Relaxed structures: R3m NiS(11-20) on Immm Nb3B4(001)

3 cells of NiS(11-20) on 5 of Nb3B4(001), with [0001] along [100]; the film is strained by +0.8% and +0.5% in the plane and −0.3% along its normal. The learned potential PET-MAD placed the film on the substrate, for up to three pairs of terminations. DFT then relaxed up to 6 Å on each side of the interface, with the rest of the substrate held and the rest of the film rigid, and the same atoms of each slab alone.

The interface (40 B, 30 Nb, 27 Ni and 27 S atoms), relaxed in r2SCAN+rVV10:
124
Lattice="3.1411 0 0 0 16.4911 0 0 0 40.32" pbc="T T F"
Nb 3.139 1.648 6.712
Nb 3.139 4.947 6.712
Nb 3.139 8.245 6.712
Nb 3.139 11.543 6.712
Nb 3.139 14.841 6.712
B 1.569 3.294 7.417
B 1.569 6.593 7.417
B 1.569 9.891 7.417
B 1.569 13.189 7.417
B 1.569 16.487 7.417
B 3.139 3.296 8.358
B 3.139 6.595 8.358
B 3.139 9.893 8.358
B 3.139 13.191 8.358
B 3.139 16.489 8.358
Nb 1.568 1.648 9.26
Nb 1.568 4.946 9.26
Nb 1.568 8.244 9.26
Nb 1.568 11.543 9.26
Nb 1.568 14.841 9.26
B 3.138 -0.001 10.16
B 3.138 3.297 10.16
B 3.138 6.596 10.16
B 3.138 9.894 10.16
B 3.138 13.192 10.16
B 1.569 0 11.113
B 1.569 3.299 11.113
B 1.569 6.597 11.113
B 1.569 9.895 11.113
B 1.569 13.193 11.113
Nb 0 1.649 11.846
Nb 0 4.947 11.846
Nb 0 8.245 11.846
Nb 0 11.544 11.846
Nb 0 14.842 11.846
Nb 1.571 0 13.674
Nb 1.571 3.298 13.674
Nb 1.571 6.596 13.674
Nb 1.571 9.895 13.674
Nb 1.571 13.193 13.674
B 0.001 1.641 14.437
B 0 4.943 14.394
B 3.14 8.251 14.403
B 0.001 11.547 14.419
B 0.001 14.847 14.441
B 1.569 4.949 15.346
B 1.571 1.644 15.406
B 1.569 8.254 15.361
B 1.573 11.548 15.378
B 1.572 14.842 15.396
Nb 3.136 6.603 16.242
Nb 0.002 -0.001 16.318
Nb 0.003 3.301 16.284
Nb 0.001 9.893 16.28
Nb 0.004 13.196 16.3
B 1.567 4.958 17.142
B 1.567 8.244 17.183
B 1.576 11.527 17.209
B 1.575 14.829 17.246
B 1.575 1.678 17.277
B 3.135 4.963 18.017
B 3.137 8.274 18.075
B 0.008 11.505 18.069
B 0.005 14.797 18.125
B 0.005 1.705 18.191
Nb 1.552 6.604 18.845
Nb 1.578 3.413 18.915
Nb 1.576 9.883 18.924
Nb 1.58 13.121 18.957
Nb 1.566 16.471 18.989
Ni 0.019 1.985 20.365
S 3.099 6.173 20.73
S 1.599 11.415 20.876
S 3.12 16.395 20.922
Ni 1.544 7.656 21.331
Ni 0.048 12.994 21.289
S 1.655 3.097 21.543
S 3.106 8.738 22.269
Ni 2.159 5.153 22.513
Ni 0.022 10.852 22.539
S 1.638 14.044 22.46
Ni 1.449 16.214 22.632
Ni 1.454 1.907 23.689
Ni 2.294 7.304 23.783
Ni 0.138 12.937 23.758
S 2.951 0.418 24.032
S 0.629 5.684 23.972
S 1.593 11.309 24.08
S 1.797 3.059 25.542
S 2.81 8.511 25.581
S 0.702 14.064 25.59
Ni 0.27 4.69 25.928
Ni 1.317 10.187 25.928
Ni 2.364 15.684 25.928
S 0.721 0.313 27.174
Ni 0.266 2.531 27.174
S 1.768 5.81 27.174
Ni 1.313 8.028 27.174
S 2.815 11.307 27.174
Ni 2.36 13.525 27.174
Ni 0.27 4.692 28.421
Ni 1.317 10.189 28.421
Ni 2.364 15.686 28.421
S 1.766 3.055 28.761
S 2.813 8.552 28.761
S 0.719 14.049 28.761
S 2.75 0.278 30.333
S 0.656 5.775 30.333
S 1.703 11.272 30.333
Ni 1.32 1.894 30.542
Ni 2.367 7.391 30.542
Ni 0.273 12.888 30.542
Ni 2.181 5.353 31.873
Ni 0.086 10.85 31.873
Ni 1.133 16.347 31.873
S 2.169 3.206 32.148
S 0.075 8.703 32.148
S 1.122 14.2 32.148
Ni 0.601 2.015 33.009
Ni 1.648 7.512 33.009
Ni 2.695 13.009 33.009
S 2.192 0.629 33.682
S 0.098 6.126 33.682
S 1.145 11.623 33.682

The strained slab of R3m NiS(11-20) alone (27 Ni and 27 S atoms), relaxed in r2SCAN+rVV10:
54
Lattice="3.1411 0 0 0 16.4911 0 0 0 26.88" pbc="T T F"
S 2.309 0.541 6.958
S 0.254 6.021 6.977
S 1.318 11.515 6.979
Ni 0.717 1.962 7.577
Ni 1.8 7.46 7.578
Ni 2.863 12.955 7.577
S 2.277 3.155 8.482
S 0.216 8.648 8.493
S 1.278 14.144 8.491
Ni 2.202 5.323 8.759
Ni 0.123 10.818 8.761
Ni 1.178 16.313 8.763
Ni 1.277 1.883 10.053
Ni 2.313 7.382 10.052
Ni 0.228 12.88 10.051
S 2.789 0.288 10.294
S 0.678 5.784 10.295
S 1.736 11.283 10.296
S 1.768 3.047 11.86
S 2.813 8.544 11.86
S 0.72 14.041 11.859
Ni 0.274 4.688 12.204
Ni 1.321 10.185 12.204
Ni 2.368 15.682 12.204
S 0.725 0.311 13.449
Ni 0.27 2.53 13.45
S 1.772 5.809 13.449
Ni 1.317 8.027 13.45
S 2.819 11.306 13.449
Ni 2.364 13.524 13.45
Ni 0.274 4.69 14.696
Ni 1.321 10.187 14.696
Ni 2.368 15.684 14.696
S 1.77 3.053 15.037
S 2.817 8.55 15.037
S 0.723 14.047 15.037
S 2.754 0.276 16.609
S 0.66 5.773 16.609
S 1.707 11.271 16.609
Ni 1.324 1.893 16.818
Ni 2.371 7.39 16.818
Ni 0.277 12.887 16.818
Ni 2.185 5.352 18.149
Ni 0.09 10.849 18.149
Ni 1.137 16.346 18.149
S 2.173 3.205 18.424
S 0.079 8.702 18.424
S 1.126 14.199 18.424
Ni 0.605 2.014 19.284
Ni 1.652 7.511 19.284
Ni 2.699 13.008 19.284
S 2.196 0.628 19.957
S 0.102 6.125 19.957
S 1.149 11.622 19.957

The interface (40 B, 30 Nb, 27 Ni and 27 S atoms), relaxed in r2SCAN+rVV10:
124
Lattice="3.1411 0 0 0 16.4911 0 0 0 40.32" pbc="T T F"
Nb 3.139 1.648 6.68
Nb 3.139 4.947 6.68
Nb 3.139 8.245 6.68
Nb 3.139 11.543 6.68
Nb 3.139 14.841 6.68
B 1.569 3.294 7.386
B 1.569 6.593 7.386
B 1.569 9.891 7.386
B 1.569 13.189 7.386
B 1.569 16.487 7.386
B 3.139 3.296 8.326
B 3.139 6.595 8.326
B 3.139 9.893 8.326
B 3.139 13.191 8.326
B 3.139 16.489 8.326
Nb 1.568 1.648 9.228
Nb 1.568 4.946 9.228
Nb 1.568 8.244 9.228
Nb 1.568 11.543 9.228
Nb 1.568 14.841 9.228
B 3.138 -0.001 10.129
B 3.138 3.297 10.129
B 3.138 6.596 10.129
B 3.138 9.894 10.129
B 3.138 13.192 10.129
B 1.569 0 11.082
B 1.569 3.299 11.082
B 1.569 6.597 11.082
B 1.569 9.895 11.082
B 1.569 13.193 11.082
Nb 0 1.649 11.814
Nb 0 4.947 11.814
Nb 0 8.245 11.814
Nb 0 11.544 11.814
Nb 0 14.842 11.814
Nb 1.571 0 13.642
Nb 1.571 3.298 13.642
Nb 1.571 6.596 13.642
Nb 1.571 9.895 13.642
Nb 1.571 13.193 13.642
B 0.002 1.642 14.38
B 0 4.949 14.369
B 3.139 8.251 14.391
B 0 11.545 14.407
B 0.003 14.842 14.396
B 1.574 1.634 15.333
B 1.57 4.94 15.323
B 1.567 8.251 15.36
B 1.572 11.553 15.355
B 1.576 14.844 15.359
Nb 0.002 3.284 16.226
Nb 3.137 6.59 16.237
Nb 3.138 9.898 16.278
Nb 0.006 13.216 16.271
Nb 0.009 16.486 16.253
B 1.566 4.897 17.128
B 1.582 1.659 17.163
B 1.558 8.243 17.199
B 1.573 11.569 17.187
B 1.583 14.846 17.216
B 0.014 1.684 18.012
B 3.134 4.881 18.039
B 0.002 11.578 18.053
B 0.016 14.834 18.111
B 3.123 8.246 18.165
Nb 1.547 6.512 18.795
Nb 1.606 0.071 18.915
Nb 1.578 3.267 18.867
Nb 1.557 9.94 18.899
Nb 1.593 13.173 18.966
Ni 3.079 8.094 20.378
S 0.06 0.472 20.788
S 1.655 11.498 20.818
Ni 1.706 2.02 21.03
S 1.316 6.534 21.082
Ni 0.096 12.932 21.384
S 1.712 14.362 22.044
S 2.264 3.617 22.334
S 0.087 9.056 22.389
Ni 0.74 5.217 22.794
Ni 2.759 16.225 22.777
Ni 1.654 10.642 22.851
S 1.11 0.785 23.998
Ni 0.727 3.008 23.971
Ni 1.741 8.475 24.006
S 0.062 11.788 24.021
Ni 2.849 13.954 23.957
S 2.239 6.289 24.07
Ni 2.762 16.144 25.216
Ni 0.707 5.145 25.264
Ni 1.719 10.645 25.28
S 1.111 14.529 25.547
S 2.194 3.509 25.569
S 0.088 9.014 25.588
S 0.078 0.773 27.126
S 1.125 6.271 27.126
S 2.172 11.768 27.126
Ni 1.723 2.409 27.468
Ni 2.771 7.906 27.468
Ni 0.676 13.403 27.468
Ni 1.72 0.25 28.713
S 0.08 3.529 28.713
Ni 2.767 5.747 28.713
S 1.127 9.026 28.713
Ni 0.673 11.244 28.713
S 2.175 14.523 28.713
Ni 1.689 2.41 29.941
Ni 2.736 7.907 29.941
Ni 0.642 13.404 29.941
S 0.161 0.74 30.274
S 1.208 6.237 30.274
S 2.255 11.734 30.274
S 1.717 3.34 31.959
S 2.764 8.837 31.959
S 0.67 14.334 31.959
Ni 1.332 5.396 32.279
Ni 2.379 10.893 32.279
Ni 0.285 16.39 32.279
Ni 0.168 2.216 32.883
Ni 1.215 7.713 32.883
Ni 2.262 13.211 32.883
S 1.778 0.778 33.635
S 2.825 6.275 33.635
S 0.732 11.772 33.635

The strained slab of R3m NiS(11-20) alone (27 Ni and 27 S atoms), relaxed in r2SCAN+rVV10:
54
Lattice="3.1411 0 0 0 16.4911 0 0 0 25.92" pbc="T T F"
S 2.474 0.654 6.524
S 1.874 11.568 6.539
S 0.521 6.126 6.558
Ni 0.299 12.874 7.282
Ni 0.881 1.742 7.495
Ni 2.071 7.296 7.464
S 1.876 14.223 7.927
S 0.442 8.862 8.131
S 2.298 3.411 8.152
Ni 2.51 16.21 8.52
Ni 0.59 5.176 8.556
Ni 1.738 10.671 8.552
S 0.922 0.764 9.697
S 2.132 6.258 9.74
S 0.104 11.741 9.749
Ni 0.676 2.979 9.813
Ni 1.869 8.456 9.82
Ni 2.848 13.902 9.857
Ni 0.69 5.142 11.019
Ni 1.793 10.625 11.02
Ni 2.761 16.089 11.016
S 2.177 3.468 11.347
S 0.158 8.98 11.366
S 1.144 14.487 11.361
S 0.119 0.735 12.898
S 1.166 6.232 12.898
S 2.213 11.729 12.898
Ni 1.765 2.37 13.239
Ni 2.812 7.867 13.239
Ni 0.718 13.364 13.239
Ni 1.761 0.211 14.485
S 0.121 3.49 14.485
Ni 2.808 5.708 14.485
S 1.169 8.987 14.485
Ni 0.714 11.205 14.485
S 2.216 14.484 14.485
Ni 1.73 2.372 15.713
Ni 2.777 7.869 15.713
Ni 0.683 13.366 15.713
S 0.202 0.701 16.045
S 1.249 6.198 16.045
S 2.296 11.695 16.045
S 1.758 3.301 17.731
S 2.805 8.798 17.731
S 0.711 14.295 17.731
Ni 1.373 5.357 18.051
Ni 2.42 10.854 18.051
Ni 0.326 16.351 18.051
Ni 0.209 2.178 18.655
Ni 1.256 7.675 18.655
Ni 2.303 13.172 18.655
S 1.82 0.739 19.407
S 2.867 6.236 19.407
S 0.773 11.733 19.407

The interface (40 B, 30 Nb, 27 Ni and 27 S atoms), relaxed in r2SCAN+rVV10:
124
Lattice="3.1411 0 0 0 16.4911 0 0 0 40.32" pbc="T T F"
Nb 3.139 1.648 6.79
Nb 3.139 4.947 6.79
Nb 3.139 8.245 6.79
Nb 3.139 11.543 6.79
Nb 3.139 14.841 6.79
B 1.569 3.294 7.495
B 1.569 6.593 7.495
B 1.569 9.891 7.495
B 1.569 13.189 7.495
B 1.569 16.487 7.495
B 3.139 3.296 8.436
B 3.139 6.595 8.436
B 3.139 9.893 8.436
B 3.139 13.191 8.436
B 3.139 16.489 8.436
Nb 1.568 1.648 9.338
Nb 1.568 4.946 9.338
Nb 1.568 8.244 9.338
Nb 1.568 11.543 9.338
Nb 1.568 14.841 9.338
B 3.138 -0.001 10.238
B 3.138 3.297 10.238
B 3.138 6.596 10.238
B 3.138 9.894 10.238
B 3.138 13.192 10.238
B 1.569 0 11.191
B 1.569 3.299 11.191
B 1.569 6.597 11.191
B 1.569 9.895 11.191
B 1.569 13.193 11.191
Nb 0 1.649 11.924
Nb 0 4.947 11.924
Nb 0 8.245 11.924
Nb 0 11.544 11.924
Nb 0 14.842 11.924
Nb 1.571 0 13.752
Nb 1.571 3.298 13.752
Nb 1.571 6.596 13.752
Nb 1.571 9.895 13.752
Nb 1.571 13.193 13.752
B 0.004 1.646 14.495
B 0.002 4.959 14.493
B 3.139 8.245 14.499
B 3.139 11.548 14.5
B 0 14.843 14.515
B 1.579 1.647 15.443
B 1.574 4.968 15.449
B 1.565 11.546 15.449
B 1.567 8.245 15.46
B 1.572 14.849 15.482
Nb 0.012 3.32 16.339
Nb 0.009 0.004 16.387
Nb 3.138 6.61 16.366
Nb 3.133 9.892 16.36
Nb 3.135 13.201 16.37
B 1.592 1.661 17.259
B 1.578 4.975 17.292
B 1.561 8.249 17.312
B 1.557 11.538 17.267
B 1.573 14.869 17.346
B 0.029 1.685 18.124
B 3.122 11.504 18.136
B 0.011 4.949 18.181
B 3.13 8.26 18.158
B 0.004 14.911 18.281
Nb 1.607 3.289 18.918
Nb 1.543 9.915 19.005
Nb 1.554 13.163 19.012
Nb 1.592 0.128 19.058
Nb 1.557 6.583 19.074
Ni 0.029 14.986 20.614
S 3.125 12.834 20.819
S 1.68 1.775 20.992
S 3.086 7.228 20.958
Ni 2.807 9.341 21.151
Ni 1.39 3.88 21.304
Ni 0.136 0.563 21.94
Ni 1.514 6.112 22.163
S 1.635 15.439 22.26
Ni 2.789 11.44 22.392
S 1.198 9.976 22.534
S 2.958 4.555 22.617
S 0.834 1.712 24.035
S 2.002 7.258 24.071
S 3.032 12.743 24.091
Ni 1.448 14.4 24.336
Ni 2.51 3.382 24.437
Ni 0.514 8.886 24.441
Ni 2.506 1.216 25.639
S 2.937 15.509 25.595
S 0.899 4.508 25.668
Ni 0.47 6.714 25.657
S 1.976 10.024 25.666
Ni 1.502 12.246 25.671
Ni 2.54 3.389 26.9
Ni 0.446 8.886 26.9
Ni 1.493 14.383 26.9
S 0.895 1.752 27.24
S 1.942 7.249 27.24
S 2.99 12.746 27.24
S 2.988 4.501 28.788
S 0.894 9.998 28.788
S 1.941 15.495 28.788
Ni 0.407 0.627 29.129
Ni 1.454 6.124 29.129
Ni 2.501 11.621 29.129
S 1.849 1.768 30.339
S 2.896 7.265 30.339
S 0.802 12.762 30.339
Ni 1.562 3.981 30.376
Ni 2.61 9.478 30.376
Ni 0.515 14.975 30.376
Ni 0.297 0.758 31.614
Ni 1.344 6.255 31.614
Ni 2.391 11.752 31.614
S 0.095 4.444 32.041
S 1.141 9.941 32.041
S 2.189 15.438 32.041
Ni 1.693 3.101 32.923
Ni 2.74 8.598 32.923
Ni 0.646 14.095 32.923
S 0.147 1.785 33.569
S 1.194 7.282 33.569
S 2.241 12.779 33.569

The strained slab of R3m NiS(11-20) alone (27 Ni and 27 S atoms), relaxed in r2SCAN+rVV10:
54
Lattice="3.1411 0 0 0 16.4911 0 0 0 25.92" pbc="T T F"
S 2.637 1.907 6.546
S 0.544 7.404 6.546
S 1.591 12.902 6.546
Ni 1.019 3.36 7.25
Ni 2.066 8.857 7.25
Ni 3.113 14.354 7.249
Ni 1.124 1.087 7.894
Ni 2.171 6.584 7.894
Ni 0.077 12.081 7.894
S 2.552 4.503 8.205
S 0.458 10 8.205
S 1.505 15.497 8.206
S 1.033 1.903 9.897
S 2.08 7.4 9.897
S 3.127 12.897 9.897
Ni 2.522 3.564 10.24
Ni 0.428 9.061 10.24
Ni 1.475 14.558 10.24
S 0.893 4.695 11.436
S 1.94 10.192 11.436
S 2.987 15.689 11.436
Ni 2.61 1.394 11.455
Ni 0.516 6.891 11.455
Ni 1.563 12.388 11.455
Ni 2.571 3.574 12.713
Ni 0.477 9.071 12.713
Ni 1.524 14.568 12.713
S 0.926 1.937 13.053
S 1.973 7.434 13.053
S 3.02 12.931 13.053
S 3.019 4.686 14.601
S 0.925 10.182 14.601
S 1.972 15.68 14.601
Ni 0.438 0.812 14.943
Ni 1.485 6.309 14.943
Ni 2.532 11.806 14.943
S 1.88 1.952 16.152
Ni 1.593 4.166 16.19
S 2.927 7.449 16.152
Ni 2.64 9.663 16.19
S 0.833 12.947 16.152
Ni 0.546 15.16 16.19
Ni 0.328 0.943 17.427
Ni 1.375 6.44 17.427
Ni 2.422 11.937 17.427
S 0.125 4.629 17.855
S 1.172 10.126 17.855
S 2.219 15.623 17.855
Ni 1.724 3.286 18.736
Ni 2.771 8.783 18.736
Ni 0.677 14.28 18.736
S 0.178 1.97 19.382
S 1.225 7.467 19.382
S 2.272 12.964 19.382
